Relaxed point defects in FePt4 (I4/m)

Each is one defect in a periodic cell, named by the atoms that it adds and removes. Nearby atoms may have rearranged, and its site needn't be the most stable one. Unless it was free, the lattice is the bulk crystal's, which may come from another functional.

One Fe vacancy (Fe9Pt40, net moment 44.6 μB), relaxed in r2SCAN:
49
Lattice="6.1532 -6.1532 -3.9207 -9.2298 -3.0766 1.9604 -6.1532 0 -7.8415" pbc="T T T"
Pt -5.537 -7.985 -9.809
Pt -1.813 -6.784 -9.813
Pt -4.314 -5.513 -9.8
Pt -7.409 -8.588 -7.854
Pt -9.868 -7.387 -7.856
Pt -3.71 -7.4 -7.854
Fe 0.002 -6.149 -7.853
Fe -6.152 -6.151 -7.841
Pt -8.585 -4.903 -7.845
Pt -2.43 -4.914 -7.847
Pt -4.906 -3.706 -7.829
Pt -7.376 -2.421 -7.834
Pt -5.517 -7.99 -5.895
Pt -8.001 -6.799 -5.886
Pt -1.838 -6.8 -5.878
Pt -10.487 -5.511 -5.887
Pt -4.322 -5.521 -5.879
Pt 1.842 -5.504 -5.873
Pt -12.967 -4.302 -5.882
Pt -6.8 -4.318 -5.882
Pt -0.645 -4.321 -5.879
Fe -9.23 -3.079 -5.879
Fe -3.072 -3.08 -5.876
Pt -5.505 -1.824 -5.879
Pt -3.725 -7.406 -3.923
Fe 0 -6.151 -3.923
Fe -6.158 -6.15 -3.926
Pt -8.585 -4.909 -3.922
Pt -2.43 -4.912 -3.92
Pt 3.737 -4.928 -3.92
Pt -11.072 -3.726 -3.929
Pt -4.908 -3.709 -3.923
Pt 1.257 -3.718 -3.915
Pt -7.392 -2.43 -3.924
Pt -1.229 -2.431 -3.916
Pt -3.713 -1.24 -3.907
Pt -1.853 -6.809 -1.968
Pt -4.324 -5.524 -1.973
Pt -6.8 -4.316 -1.955
Pt -0.645 -4.327 -1.956
Fe -3.078 -3.079 -1.961
Fe 3.077 -3.077 -1.96
Fe -9.232 -3.081 -1.949
Pt -5.52 -1.83 -1.948
Pt 0.638 -1.843 -1.946
Pt -1.821 -0.642 -1.948
Pt -4.916 -3.716 -0.001
Pt -7.417 -2.446 0.011
Pt -3.693 -1.245 0.007

One Pt vacancy (Fe10Pt39, net moment 46.7 μB), relaxed in r2SCAN:
49
Lattice="6.1532 -6.1532 -3.9207 -9.2298 -3.0766 1.9604 -6.1532 0 -7.8415" pbc="T T T"
Pt -5.56 -7.944 -9.804
Pt -1.828 -6.778 -9.813
Pt -4.323 -5.515 -9.803
Pt -7.397 -8.542 -7.901
Pt -9.84 -7.386 -7.886
Pt -3.724 -7.394 -7.851
Fe -6.183 -6.158 -7.875
Pt -8.579 -4.961 -7.877
Pt -7.396 -2.449 -7.853
Fe -0.002 -6.158 -7.84
Pt -2.438 -4.914 -7.837
Pt -4.908 -3.705 -7.849
Pt -5.517 -7.985 -5.887
Pt -8.003 -6.808 -5.906
Pt -1.847 -6.812 -5.863
Pt -10.479 -5.518 -5.893
Pt -4.319 -5.52 -5.866
Pt 1.836 -5.506 -5.883
Pt -12.948 -4.282 -5.881
Pt -6.797 -4.326 -5.895
Pt -0.648 -4.33 -5.872
Fe -9.238 -3.081 -5.907
Fe -3.072 -3.088 -5.859
Pt -5.504 -1.821 -5.883
Pt -3.684 -7.386 -3.877
Fe -0.032 -6.167 -3.884
Fe -6.155 -6.141 -3.926
Pt -2.418 -4.964 -3.878
Pt -8.598 -4.922 -3.934
Pt 3.725 -4.879 -3.922
Pt -11.074 -3.714 -3.919
Pt -4.911 -3.723 -3.919
Pt 1.23 -3.714 -3.91
Pt -1.24 -2.453 -3.901
Pt -7.402 -2.435 -3.937
Pt -3.705 -1.253 -3.906
Fe -3.038 -9.157 -1.956
Pt -4.259 -5.51 -1.962
Pt -0.65 -4.394 -1.953
Pt -6.799 -4.32 -1.976
Fe -9.222 -3.089 -1.963
Fe -3.065 -3.097 -1.968
Pt -5.518 -1.833 -1.959
Pt 0.653 -1.805 -1.958
Pt -1.822 -0.622 -1.955
Fe -6.157 -6.14 0.002
Pt -4.922 -3.718 -0.009
Pt -3.717 -1.24 -0.001
Pt -7.396 -2.378 0.061
